Relaxed surfaces of AcNiBi2 (P4/nmm)

Miller indices refer to the conventional cell with roughly a = 4.6 Å, c = 10.3 Å. A slab's termination, or an adsorbate's site, needn't be the most stable one. Unless it was free, the lattice is the bulk crystal's, which may come from another functional.

A (001) slab (2 Ac, 4 Bi and 2 Ni atoms), relaxed in RPBE with the first 5 atoms held:
8
Lattice="4.7396 0 0 0 4.7396 0 0 0 23.4402" pbc="T T F"
Ac 1.185 1.185 6.959
Bi 3.555 3.555 7.637
Ni 3.555 1.185 9.074
Ni 1.185 3.555 9.074
Bi 1.185 1.185 10.4
Ac 3.555 3.555 11.441
Bi 3.555 1.185 14.324
Bi 1.185 3.555 14.324

A (001) slab (2 Ac, 4 Bi and 2 Ni atoms), relaxed in RPBE with the first 4 atoms held:
8
Lattice="4.7396 0 0 0 4.7396 0 0 0 23.4402" pbc="T T F"
Bi 3.555 1.185 6.575
Bi 1.185 3.555 6.575
Ac 3.555 3.555 9.442
Bi 1.185 1.185 10.54
Ni 3.555 1.185 11.958
Ni 1.185 3.555 11.958
Bi 3.555 3.555 13.355
Ac 1.185 1.185 14.013

A (001) slab with C added as an adsorbate (4 Ac, 8 Bi, 1 C and 4 Ni atoms), relaxed in RPBE with the first 8 atoms held:
17
Lattice="4.7396 4.7396 0 -4.7396 4.7396 0 0 0 23.4402" pbc="T T F"
Bi -1.185 1.185 6.575
Bi -3.555 3.555 6.575
Bi 1.185 3.555 6.575
Bi -1.185 5.924 6.575
Ac -1.185 3.555 9.442
Ac 3.555 3.555 9.442
Bi 1.185 1.185 10.54
Bi 1.185 5.924 10.54
Ni -1.185 5.377 11.721
Ni -3.254 3.555 11.983
Ni 0.884 3.554 11.983
Ni -1.185 1.43 12.057
Bi 3.555 3.642 13.033
Bi -1.185 3.557 13.747
C 3.555 5.863 14.101
Ac -3.453 5.969 14.077
Ac 1.084 5.969 14.077

A (001) slab with O added as an adsorbate (4 Ac, 8 Bi, 4 Ni and 1 O atoms), relaxed in RPBE with the first 8 atoms held:
17
Lattice="4.7396 4.7396 0 -4.7396 4.7396 0 0 0 23.4402" pbc="T T F"
Bi -1.185 1.185 6.575
Bi -3.555 3.555 6.575
Bi 1.185 3.555 6.575
Bi -1.185 5.924 6.575
Ac -1.185 3.555 9.442
Ac 3.555 3.555 9.442
Bi 1.185 1.185 10.54
Bi 1.185 5.924 10.54
Ni -1.24 6.197 11.685
Ni -1.164 1.577 11.925
Ni -3.248 3.489 11.939
Ni 1.288 3.465 11.945
Bi -0.989 4.079 13.209
Bi -1 8.321 13.155
Ac 0.933 1.39 14.343
Ac 1.778 6.133 14.374
O -1.011 1.49 15.488

A (001) slab (4 Ac, 8 Bi and 4 Ni atoms), relaxed in RPBE with the first 8 atoms held:
16
Lattice="4.7396 4.7396 0 -4.7396 4.7396 0 0 0 23.4402" pbc="T T F"
Bi -1.185 1.185 6.575
Bi -3.555 3.555 6.575
Bi 1.185 3.555 6.575
Bi -1.185 5.924 6.575
Ac -1.185 3.555 9.442
Ac 3.555 3.555 9.442
Bi 1.185 1.185 10.54
Bi 1.185 5.924 10.54
Ni -1.185 1.586 11.93
Ni -3.153 3.555 11.931
Ni 0.783 3.555 11.934
Ni -1.185 5.522 11.935
Bi 3.552 3.553 13.096
Bi -1.186 3.551 13.827
Ac -3.556 5.922 13.968
Ac 1.182 5.923 13.968
